Relaxed crystal structures

Pt11HfS24 (R-3), relaxed in rev-vdW-DF2:
{"group": "R-3", "cell": {"a": 12.349, "c": 15.563}, "sites": [["Pt", "6c", 0, 0, 0.1681], ["Pt", "9d", 0.5, 0, 0.5], ["Pt", "18f", 0.0006, 0.4996, 0.1656], ["Hf", "3b", 0, 0, 0.5], ["S", "18f", 0.0001, 0.1742, 0.588], ["S", "18f", 0.0007, 0.1681, 0.2468], ["S", "18f", 0.0013, 0.3365, 0.7541], ["S", "18f", 0.0008, 0.8337, 0.0883]]}

HfS2 (P-3m1), no spin, relaxed in rev-vdW-DF2:
{"group": "P-3m1", "cell": {"a": 3.619, "c": 5.845}, "sites": [["Hf", "1a", 0, 0, 0], ["S", "2d", "1/3", "2/3", 0.2488]]}

Pt11PS24 (R-3), relaxed in rev-vdW-DF2:
{"group": "R-3", "cell": {"a": 12.312, "c": 15.041}, "sites": [["Pt", "6c", 0, 0, 0.1656], ["Pt", "9d", 0.5, 0, 0.5], ["Pt", "18f", 0.0046, 0.5022, 0.1672], ["P", "3b", 0, 0, 0.5], ["S", "18f", 0.0001, 0.1607, 0.4158], ["S", "18f", 0.0003, 0.6656, 0.0834], ["S", "18f", 0.0018, 0.1691, 0.0842], ["S", "18f", 0.002, 0.8332, 0.2473]]}

Pt11GaS24 (R-3), relaxed in rev-vdW-DF2:
{"group": "R-3", "cell": {"a": 12.433, "c": 14.564}, "sites": [["Pt", "6c", 0, 0, 0.1675], ["Pt", "9d", 0.5, 0, 0.5], ["Pt", "18f", 0.0006, 0.4999, 0.1659], ["Ga", "3b", 0, 0, 0.5], ["S", "18f", 0.0001, 0.1671, 0.2512], ["S", "18f", 0.0001, 0.1666, 0.9166], ["S", "18f", 0.0001, 0.8291, 0.4139], ["S", "18f", 0.0008, 0.3355, 0.7496]]}

Pt11SeS24 (R-3), no spin, relaxed in rev-vdW-DF2:
{"group": "R-3", "cell": {"a": 12.412, "c": 14.975}, "sites": [["Pt", "6c", 0, 0, 0.1671], ["Pt", "9d", 0.5, 0, 0.5], ["Pt", "18f", -0.0005, 0.4993, 0.1663], ["Se", "3b", 0, 0, 0.5], ["S", "18f", 0.0003, 0.1672, 0.2488], ["S", "18f", 0, 0.1667, 0.9149], ["S", "18f", 0.0003, 0.8259, 0.4125], ["S", "18f", 0.0008, 0.3346, 0.7512]]}

Pt11AsS24 (R-3), relaxed in rev-vdW-DF2:
{"group": "R-3", "cell": {"a": 12.391, "c": 14.987}, "sites": [["Pt", "6c", 0, 0, 0.167], ["Pt", "9d", 0.5, 0, 0.5], ["Pt", "18f", 0.0009, 0.5001, 0.1663], ["As", "3b", 0, 0, 0.5], ["S", "18f", 0.0005, 0.3344, 0.7508], ["S", "18f", 0.0002, 0.8283, 0.4135], ["S", "18f", 0.0004, 0.8333, 0.0851], ["S", "18f", 0.0006, 0.1675, 0.2486]]}

Pt11ZrS24 (R-3), relaxed in rev-vdW-DF2:
{"group": "R-3", "cell": {"a": 12.347, "c": 15.608}, "sites": [["Pt", "6c", 0, 0, 0.1682], ["Pt", "9d", 0.5, 0, 0.5], ["Pt", "18f", 0.0006, 0.4996, 0.1655], ["Zr", "3b", 0, 0, 0.5], ["S", "18f", 0.0002, 0.1755, 0.5886], ["S", "18f", 0.0007, 0.1681, 0.2468], ["S", "18f", 0.0014, 0.3368, 0.7543], ["S", "18f", 0.0008, 0.8337, 0.0886]]}

Pt11ZrS24 (R-3), relaxed in r2SCAN+rVV10:
{"group": "R-3", "cell": {"a": 12.247, "c": 16.142}, "sites": [["Pt", "6c", 0, 0, 0.1678], ["Pt", "9d", 0.5, 0, 0.5], ["Pt", "18f", 0.0001, 0.4995, 0.1657], ["Zr", "3b", 0, 0, 0.5], ["S", "18f", 0.0005, 0.1677, 0.244], ["S", "18f", 0.0003, 0.1766, 0.5856], ["S", "18f", 0.0012, 0.3361, 0.7569], ["S", "18f", 0.0007, 0.8338, 0.0909]]}

Pt11GeS24 (R-3), relaxed in rev-vdW-DF2:
{"group": "R-3", "cell": {"a": 12.371, "c": 15.104}, "sites": [["Pt", "6c", 0, 0, 0.1669], ["Pt", "9d", 0.5, 0, 0.5], ["Pt", "18f", 0.0017, 0.5012, 0.1664], ["Ge", "3b", 0, 0, 0.5], ["S", "18f", 0.0005, 0.1672, 0.0855], ["S", "18f", 0.0001, 0.1689, 0.416], ["S", "18f", 0.0003, 0.6658, 0.7517], ["S", "18f", 0.0006, 0.8331, 0.2481]]}

Pt11SiS24 (R-3), relaxed in rev-vdW-DF2:
{"group": "R-3", "cell": {"a": 12.313, "c": 15.208}, "sites": [["Pt", "6c", 0, 0, 0.1666], ["Pt", "9d", 0.5, 0, 0.5], ["Pt", "18f", 0.0037, 0.5019, 0.1666], ["Si", "3b", 0, 0, 0.5], ["S", "18f", 0.0001, 0.1614, 0.4177], ["S", "18f", 0.0002, 0.3326, 0.5816], ["S", "18f", 0.0013, 0.1682, 0.0857], ["S", "18f", 0.0014, 0.833, 0.2474]]}

Pt11TiS24 (R-3), relaxed in rev-vdW-DF2:
{"group": "R-3", "cell": {"a": 12.34, "c": 15.254}, "sites": [["Pt", "6c", 0, 0, 0.1676], ["Pt", "9d", 0.5, 0, 0.5], ["Pt", "18f", 0.0017, 0.5005, 0.166], ["Ti", "3b", 0, 0, 0.5], ["S", "18f", 0.0001, 0.1675, 0.5861], ["S", "18f", 0.0003, 0.3352, 0.7525], ["S", "18f", 0.0008, 0.1681, 0.248], ["S", "18f", 0.0008, 0.8335, 0.0865]]}

TiS2 (P-3m1), no spin, relaxed in rev-vdW-DF2:
{"group": "P-3m1", "cell": {"a": 3.391, "c": 5.668}, "sites": [["Ti", "1a", 0, 0, 0], ["S", "2d", "1/3", "2/3", 0.2511]]}
